Relaxed structures from a DFT study of the gas-phase oxidative addition Ru(cymene) + SiH2Cl2 → RuH(SiHCl2)(cymene); cymene: p-cymene

They can include metastable forms and fragments. Learned potentials proposed many of the starting structures.

A free molecule (10 C, 2 Cl, 16 H, 1 Ru and 1 Si atoms, singlet), relaxed in ωB97X-D3(BJ):
30
pbc="F F F"
Ru 0.151 1.43 0.144
C -2.211 1.872 2.612
H -2.592 2.762 2.092
H -3.07 1.335 3.047
H -1.56 2.204 3.433
C -1.467 0.975 1.66
C -1.891 0.85 0.293
H -2.743 1.432 -0.06
C -1.213 -0.019 -0.612
H -1.562 -0.09 -1.645
C -0.073 -0.782 -0.201
C 0.619 -1.705 -1.185
H 0.468 -1.259 -2.183
C -0.055 -3.084 -1.164
H -1.134 -3.009 -1.373
H 0.394 -3.749 -1.92
H 0.065 -3.56 -0.177
C 2.127 -1.812 -0.956
H 2.36 -2.348 -0.021
H 2.595 -0.817 -0.916
H 2.594 -2.376 -1.779
C 0.387 -0.564 1.113
H 1.325 -1.02 1.434
C -0.31 0.278 2.045
H 0.097 0.416 3.048
Cl 2.538 2.237 0.075
Si 1.151 2.358 -1.602
H 1.238 3.749 -2.096
Cl 1.958 1.293 -3.193
H -0.186 3.002 0.086

The reactants' complex (10 C, 2 Cl, 16 H, 1 Ru and 1 Si atoms, triplet), relaxed in ωB97X-D3(BJ):
30
pbc="F F F"
Ru -1.748 1.335 1.131
C -1.418 2.854 -1.963
H -2.498 2.916 -2.164
H -1.085 3.824 -1.564
H -0.9 2.689 -2.923
C -1.11 1.737 -0.998
C -1.916 0.559 -0.956
H -2.79 0.482 -1.609
C -1.591 -0.52 -0.08
H -2.216 -1.417 -0.072
C -0.455 -0.453 0.785
C -0.076 -1.644 1.646
H -0.972 -2.287 1.704
C 0.308 -1.256 3.076
H 0.484 -2.155 3.688
H 1.232 -0.657 3.1
H -0.491 -0.663 3.549
C 1.041 -2.449 0.966
H 0.748 -2.756 -0.051
H 1.283 -3.358 1.54
H 1.961 -1.846 0.887
C 0.347 0.731 0.75
H 1.226 0.816 1.393
C 0.027 1.808 -0.134
H 0.659 2.7 -0.151
Cl 2.893 -1.672 -3.214
Si 1.915 -0.21 -2.164
H 2.671 0.019 -0.923
H 0.525 -0.641 -1.98
Cl 1.948 1.514 -3.265

The reactants' complex (10 C, 2 Cl, 16 H, 1 Ru and 1 Si atoms, triplet), relaxed in ωB97X-V:
30
pbc="F F F"
Ru -1.759 1.323 1.098
C -1.43 2.86 -1.956
H -2.51 2.913 -2.168
H -1.11 3.834 -1.554
H -0.903 2.701 -2.912
C -1.121 1.744 -0.988
C -1.916 0.555 -0.958
H -2.784 0.47 -1.62
C -1.59 -0.523 -0.078
H -2.211 -1.426 -0.075
C -0.463 -0.446 0.801
C -0.087 -1.639 1.667
H -0.991 -2.272 1.738
C 0.321 -1.254 3.092
H 0.493 -2.157 3.702
H 1.257 -0.668 3.104
H -0.463 -0.651 3.579
C 1.011 -2.463 0.977
H 0.703 -2.772 -0.036
H 1.248 -3.374 1.553
H 1.941 -1.873 0.884
C 0.332 0.746 0.774
H 1.202 0.841 1.432
C 0.009 1.823 -0.112
H 0.632 2.724 -0.118
Cl 2.952 -1.674 -3.279
Si 1.966 -0.219 -2.225
H 2.713 0.009 -0.975
H 0.573 -0.653 -2.039
Cl 1.987 1.518 -3.309
